Relaxed crystal structures

PdSeS (P21), relaxed in r2SCAN+rVV10:
{"group": "P2_1", "cell": {"a": 5.715, "b": 5.578, "c": 4.09, "beta": 108.63}, "sites": [["Pd", "2a", 0.7423, 0, 0.0005], ["Se", "2a", 0.9055, 0.6009, 0.1872], ["S", "2a", 0.5944, 0.3871, 0.8283]]}

PdSeS (Cm), relaxed in r2SCAN+rVV10:
{"group": "Cm", "cell": {"a": 7.307, "b": 3.564, "c": 4.495, "beta": 96.4}, "sites": [["Pd", "2a", 0, 0, 0], ["Se", "2a", 0.3848, 0, 0.3072], ["S", "2a", 0.6038, 0, 0.7143]]}

Pd2SeSCl2 (Cm), relaxed in r2SCAN+rVV10:
{"group": "Cm", "cell": {"a": 7.619, "b": 3.418, "c": 10.006, "beta": 91.98}, "sites": [["Pd", "2a", 0.546, 0, 0.227], ["Pd", "2a", 0.4767, 0, 0.7865], ["Se", "2a", 0.9103, 0, 0.0928], ["S", "2a", 0.0914, 0, 0.9135], ["Cl", "2a", 0.1706, 0, 0.3678], ["Cl", "2a", 0.8617, 0, 0.6433]]}
